Relaxed surfaces of ScWO4 (Cmmm)

Miller indices refer to the conventional cell with roughly a = 6.6 Å, b = 6.8 Å, c = 3.2 Å. A slab's termination, or an adsorbate's site, needn't be the most stable one. Unless it was free, the lattice is the bulk crystal's, which may come from another functional.

A (010) slab (48 O, 12 Sc and 12 W atoms), relaxed in r2SCAN+U:
72
Lattice="6.3938 0 0 0 13.0924 0 0 0 24.1113" pbc="T T F"
O 3.193 3.254 7.484
O 6.39 3.253 7.484
O 3.192 9.799 7.484
O 6.391 9.8 7.484
O 1.594 1.305 8.615
O 4.791 1.306 8.621
W 1.594 3.251 8.619
W 4.791 3.254 8.618
O 1.595 5.206 8.617
O 4.791 5.206 8.618
O 1.594 7.851 8.623
O 4.792 7.851 8.619
W 1.595 9.798 8.617
W 4.792 9.799 8.619
O 1.595 11.751 8.618
O 4.792 11.752 8.613
Sc 3.193 6.528 8.825
Sc 6.39 6.526 8.825
Sc 3.193 13.074 8.821
Sc 6.39 13.074 8.821
O 3.192 3.263 9.965
O 6.391 3.265 9.965
O 3.194 9.803 9.964
O 6.389 9.804 9.964
O 3.192 0.004 10.814
O 6.389 0.005 10.814
O 6.39 6.549 10.818
O 3.193 6.55 10.818
W 1.593 0.004 12.058
W 4.79 0 12.059
O 1.594 1.883 12.064
O 4.791 1.88 12.062
Sc 3.193 3.276 12.061
Sc 6.389 3.276 12.062
O 1.595 4.67 12.06
O 4.792 4.668 12.06
W 1.595 6.55 12.063
W 4.792 6.547 12.062
O 1.594 8.428 12.066
O 4.791 8.427 12.067
Sc 3.193 9.822 12.06
Sc 6.39 9.821 12.06
O 1.594 11.216 12.053
O 4.792 11.214 12.053
O 3.192 -0.001 13.303
O 3.193 6.545 13.307
O 6.39 6.545 13.307
O 6.389 13.091 13.303
O 3.195 3.291 14.158
O 6.388 3.291 14.158
O 3.191 9.843 14.155
O 6.392 9.837 14.155
Sc 3.192 0.015 15.296
Sc 6.39 0.016 15.296
Sc 3.193 6.561 15.301
Sc 6.389 6.562 15.3
O 1.594 1.338 15.508
O 4.791 1.342 15.499
W 1.594 3.288 15.506
W 4.791 3.294 15.504
O 1.594 5.238 15.495
O 4.792 5.243 15.516
O 1.594 7.884 15.52
O 4.791 7.889 15.493
W 1.595 9.834 15.501
W 4.792 9.842 15.503
O 1.594 11.784 15.493
O 4.792 11.79 15.506
O 3.191 3.289 16.638
O 6.39 3.289 16.638
O 3.194 9.836 16.635
O 6.388 9.843 16.635

A (010) slab (48 O, 12 Sc and 12 W atoms), relaxed in r2SCAN+U:
72
Lattice="6.3938 0 0 0 13.0924 0 0 0 24.1113" pbc="T T F"
O 0.019 3.276 6.245
O 3.17 3.276 6.245
O 3.211 9.822 6.243
O 6.371 9.823 6.243
O 1.595 1.254 7.248
W 1.594 3.275 7.215
O 4.791 7.799 7.241
W 4.791 9.821 7.211
O 4.791 11.842 7.246
O 1.594 5.296 7.253
O 4.791 1.362 7.386
O 4.791 5.187 7.39
O 1.594 7.91 7.397
O 1.595 11.734 7.399
Sc 3.194 0.003 7.546
Sc 6.389 0.003 7.545
W 4.791 3.275 7.488
Sc 3.194 6.548 7.545
Sc 6.389 6.549 7.545
W 1.594 9.822 7.484
O 0.031 3.272 8.707
O 3.158 3.272 8.707
O 3.239 9.82 8.704
O 6.344 9.82 8.704
O 3.198 0.003 9.561
O 6.384 0.003 9.56
O 3.201 6.547 9.56
O 6.382 6.547 9.561
W 1.594 0.001 10.804
W 4.791 0.001 10.806
O 1.594 1.883 10.804
O 4.791 1.89 10.813
Sc 0.004 3.275 10.809
Sc 3.185 3.275 10.809
O 1.595 4.664 10.8
O 4.792 4.657 10.809
W 1.595 6.547 10.801
W 4.791 6.547 10.809
O 1.594 8.434 10.785
O 4.791 8.431 10.827
Sc 3.194 9.821 10.802
Sc 6.389 9.821 10.802
O 1.595 11.206 10.781
O 4.792 11.209 10.825
O 0.002 6.544 12.049
O 3.187 6.544 12.049
O 0.001 13.09 12.049
O 3.188 13.09 12.049
O 0.024 3.274 12.906
O 3.165 3.275 12.906
O 0.021 9.82 12.903
O 3.168 9.821 12.903
W 4.791 3.272 14.142
Sc 0.029 6.544 14.064
Sc 3.16 6.544 14.064
W 4.791 9.818 14.138
Sc 0.028 13.09 14.064
Sc 3.161 13.09 14.064
O 1.594 1.272 14.319
O 4.791 1.35 14.261
O 4.792 5.197 14.265
O 1.595 5.271 14.318
O 1.594 7.818 14.314
O 4.791 7.896 14.263
O 4.791 11.744 14.267
O 1.595 11.818 14.312
W 1.594 3.271 14.385
W 1.595 9.818 14.382
O 0.026 3.273 15.37
O 3.163 3.272 15.369
O 0.028 9.819 15.367
O 3.161 9.819 15.367

A (010) slab with CO added as an adsorbate (1 C, 49 O, 12 Sc and 12 W atoms), relaxed in r2SCAN+U with the first 24 atoms held:
74
Lattice="6.3938 0 0 0 13.0924 0 0 0 24.1113" pbc="T T F"
O 0.019 3.276 6.245
O 3.17 3.276 6.245
O 3.211 9.822 6.243
O 6.371 9.823 6.243
O 1.595 1.254 7.248
W 1.594 3.275 7.215
O 4.791 7.799 7.241
W 4.791 9.821 7.211
O 4.791 11.842 7.246
O 1.594 5.296 7.253
O 4.791 1.362 7.386
O 4.791 5.187 7.39
O 1.594 7.91 7.397
O 1.595 11.734 7.399
Sc 3.194 0.003 7.546
Sc 6.389 0.003 7.545
W 4.791 3.275 7.488
Sc 3.194 6.548 7.545
Sc 6.389 6.549 7.545
W 1.594 9.822 7.484
O 0.031 3.272 8.707
O 3.158 3.272 8.707
O 3.239 9.82 8.704
O 6.344 9.82 8.704
O 3.194 0.004 9.56
O 6.387 0.003 9.56
O 3.195 6.548 9.559
O 6.384 6.548 9.56
W 1.591 0.001 10.804
W 4.79 0.002 10.803
O 1.594 1.884 10.807
O 4.796 1.89 10.804
Sc 0.007 3.277 10.793
Sc 3.189 3.274 10.819
O 1.597 4.663 10.807
O 4.794 4.657 10.806
W 1.585 6.548 10.804
W 4.793 6.548 10.808
O 1.596 8.436 10.789
O 4.794 8.434 10.823
Sc 3.197 9.82 10.816
Sc 6.391 9.82 10.789
O 1.596 11.207 10.787
O 4.796 11.21 10.821
O 3.191 0.001 12.047
O 3.188 6.549 12.038
O 6.388 0.001 12.052
O 6.387 6.547 12.054
O 0.038 3.264 12.904
O 3.193 3.256 12.913
O 0.037 9.83 12.902
O 3.191 9.832 12.912
Sc 3.161 6.551 14.033
Sc 0.016 0 14.067
Sc 3.155 0.003 14.054
W 4.897 3.273 14.144
Sc 0.024 6.548 14.117
W 4.895 9.823 14.144
O 1.578 1.28 14.311
O 4.772 1.352 14.286
O 4.756 5.188 14.251
O 1.597 5.263 14.284
O 1.592 7.831 14.294
O 4.762 7.906 14.259
O 4.77 11.745 14.282
O 1.581 11.816 14.305
W 1.711 3.273 14.393
W 1.708 9.822 14.392
O 0.059 9.811 15.349
O 0.06 3.296 15.352
O 3.174 3.277 15.438
O 3.175 9.821 15.435
C 6.373 6.369 16.627
O 0.035 6.23 17.74

A (010) slab with H2O added as an adsorbate (2 H, 49 O, 12 Sc and 12 W atoms), relaxed in r2SCAN+U with the first 24 atoms held:
75
Lattice="6.3938 0 0 0 13.0924 0 0 0 24.1113" pbc="T T F"
O 0.019 3.276 6.245
O 3.17 3.276 6.245
O 3.211 9.822 6.243
O 6.371 9.823 6.243
O 1.595 1.254 7.248
W 1.594 3.275 7.215
O 4.791 7.799 7.241
W 4.791 9.821 7.211
O 4.791 11.842 7.246
O 1.594 5.296 7.253
O 4.791 1.362 7.386
O 4.791 5.187 7.39
O 1.594 7.91 7.397
O 1.595 11.734 7.399
Sc 3.194 0.003 7.546
Sc 6.389 0.003 7.545
W 4.791 3.275 7.488
Sc 3.194 6.548 7.545
Sc 6.389 6.549 7.545
W 1.594 9.822 7.484
O 0.031 3.272 8.707
O 3.158 3.272 8.707
O 3.239 9.82 8.704
O 6.344 9.82 8.704
O 3.193 0.001 9.561
O 3.194 6.543 9.559
O 6.383 6.542 9.561
O 6.384 13.09 9.561
W 1.589 0.001 10.805
W 4.787 0 10.804
O 1.592 1.883 10.796
O 4.798 1.889 10.795
Sc 0.007 3.277 10.786
Sc 3.189 3.272 10.805
O 1.599 4.661 10.817
O 4.792 4.655 10.814
W 1.581 6.548 10.811
W 4.795 6.549 10.814
O 1.592 8.437 10.782
O 4.795 8.436 10.816
Sc 3.196 9.814 10.814
Sc 6.39 9.818 10.792
O 1.596 11.208 10.791
O 4.792 11.21 10.829
O 3.188 6.572 12.033
O 3.188 0.012 12.052
O 6.387 0.006 12.055
O 6.385 6.552 12.062
O 0.041 3.216 12.904
O 3.199 3.209 12.901
O 0.038 9.826 12.905
O 3.179 9.818 12.913
Sc 3.16 6.559 14.021
Sc 3.147 0.007 14.06
W 4.891 3.264 14.117
W 4.876 9.817 14.14
Sc 0.011 13.083 14.07
O 1.617 5.243 14.158
O 4.733 5.161 14.167
Sc 0.023 6.54 14.166
O 1.559 1.281 14.346
O 4.774 1.351 14.325
O 1.586 7.816 14.347
O 4.77 7.905 14.252
O 4.761 11.745 14.268
O 1.584 11.818 14.307
W 1.719 3.275 14.367
W 1.684 9.819 14.395
O 3.158 3.282 15.434
O 0.049 3.377 15.369
O 0.046 9.824 15.353
O 3.172 9.823 15.421
H 6.284 4.919 16.218
O 6.218 5.902 16.33
H 0.485 6.156 16.979

A (010) slab with H2O added as an adsorbate (2 H, 49 O, 12 Sc and 12 W atoms), relaxed in r2SCAN+U with the first 24 atoms held:
75
Lattice="6.3938 0 0 0 13.0924 0 0 0 24.1113" pbc="T T F"
O 0.019 3.276 6.245
O 3.17 3.276 6.245
O 3.211 9.822 6.243
O 6.371 9.823 6.243
O 1.595 1.254 7.248
W 1.594 3.275 7.215
O 4.791 7.799 7.241
W 4.791 9.821 7.211
O 4.791 11.842 7.246
O 1.594 5.296 7.253
O 4.791 1.362 7.386
O 4.791 5.187 7.39
O 1.594 7.91 7.397
O 1.595 11.734 7.399
Sc 3.194 0.003 7.546
Sc 6.389 0.003 7.545
W 4.791 3.275 7.488
Sc 3.194 6.548 7.545
Sc 6.389 6.549 7.545
W 1.594 9.822 7.484
O 0.031 3.272 8.707
O 3.158 3.272 8.707
O 3.239 9.82 8.704
O 6.344 9.82 8.704
O 3.194 0 9.563
O 3.196 6.541 9.563
O 6.385 6.541 9.565
O 6.387 13.09 9.562
W 1.593 0.001 10.804
W 4.79 0.001 10.804
O 1.593 1.883 10.798
O 4.792 1.886 10.784
Sc 3.188 3.277 10.753
Sc 6.393 3.279 10.819
O 1.602 4.655 10.827
O 4.783 4.652 10.816
W 1.574 6.549 10.826
W 4.807 6.549 10.829
O 1.594 8.441 10.782
O 4.795 8.44 10.822
Sc 3.196 9.809 10.807
Sc 6.391 9.815 10.79
O 1.599 11.21 10.791
O 4.792 11.212 10.828
O 3.188 6.578 12.043
O 3.19 0.019 12.063
O 6.391 0.004 12.056
O 6.391 6.553 12.067
O 3.195 3.178 12.877
O 6.383 3.179 12.911
O 3.181 9.837 12.91
O 0.045 9.853 12.904
Sc 3.184 6.577 14.02
Sc 3.176 0.02 14.07
O 1.633 5.162 14.069
O 4.75 5.16 14.077
W 4.872 9.822 14.13
Sc 0.005 13.076 14.059
W 1.643 3.283 14.17
W 4.743 3.28 14.171
O 4.764 7.918 14.235
O 4.822 1.34 14.343
O 1.553 1.356 14.311
Sc 0.016 6.549 14.318
O 1.626 7.817 14.335
O 4.765 11.759 14.261
O 1.608 11.851 14.34
W 1.684 9.827 14.393
O 0.049 9.825 15.342
O 3.187 3.261 15.353
O 6.389 3.45 15.442
O 3.182 9.84 15.409
H 6.369 4.307 15.979
O 6.286 5.933 16.203
H 0.3 6.292 16.993

A (010) slab (48 O, 12 Sc and 12 W atoms), relaxed in r2SCAN+U with the first 24 atoms held:
72
Lattice="6.3938 0 0 0 13.0924 0 0 0 24.1113" pbc="T T F"
O 0.019 3.276 6.245
O 3.17 3.276 6.245
O 3.211 9.822 6.243
O 6.371 9.823 6.243
O 1.595 1.254 7.248
W 1.594 3.275 7.215
O 4.791 7.799 7.241
W 4.791 9.821 7.211
O 4.791 11.842 7.246
O 1.594 5.296 7.253
O 4.791 1.362 7.386
O 4.791 5.187 7.39
O 1.594 7.91 7.397
O 1.595 11.734 7.399
Sc 3.194 0.003 7.546
Sc 6.389 0.003 7.545
W 4.791 3.275 7.488
Sc 3.194 6.548 7.545
Sc 6.389 6.549 7.545
W 1.594 9.822 7.484
O 0.031 3.272 8.707
O 3.158 3.272 8.707
O 3.239 9.82 8.704
O 6.344 9.82 8.704
O 3.193 0.005 9.56
O 6.387 0.004 9.56
O 3.197 6.548 9.56
O 6.383 6.548 9.56
W 1.591 0.002 10.804
W 4.789 0.002 10.803
O 1.596 1.885 10.809
O 4.795 1.891 10.806
Sc 0.007 3.275 10.795
Sc 3.189 3.275 10.823
O 1.596 4.665 10.804
O 4.795 4.659 10.806
W 1.591 6.548 10.8
W 4.789 6.548 10.807
O 1.595 8.435 10.786
O 4.795 8.433 10.822
Sc 3.197 9.821 10.818
Sc 6.391 9.822 10.79
O 1.596 11.208 10.787
O 4.795 11.21 10.82
O 3.19 0 12.046
O 3.188 6.547 12.045
O 6.388 0.002 12.05
O 6.39 6.547 12.05
O 0.034 3.277 12.902
O 3.19 3.277 12.914
O 0.035 9.823 12.899
O 3.189 9.823 12.908
Sc 0.016 0.004 14.067
Sc 3.153 0.003 14.055
W 4.892 3.277 14.149
Sc 0.016 6.548 14.067
Sc 3.153 6.55 14.055
W 4.888 9.823 14.146
O 1.58 1.283 14.3
O 4.769 1.354 14.273
O 4.769 5.199 14.275
O 1.581 5.271 14.303
O 1.579 7.828 14.299
O 4.77 7.9 14.271
O 4.77 11.745 14.273
O 1.58 11.818 14.3
W 1.704 3.277 14.396
W 1.696 9.823 14.388
O 0.057 3.276 15.347
O 0.053 9.822 15.346
O 3.175 3.276 15.433
O 3.175 9.822 15.421
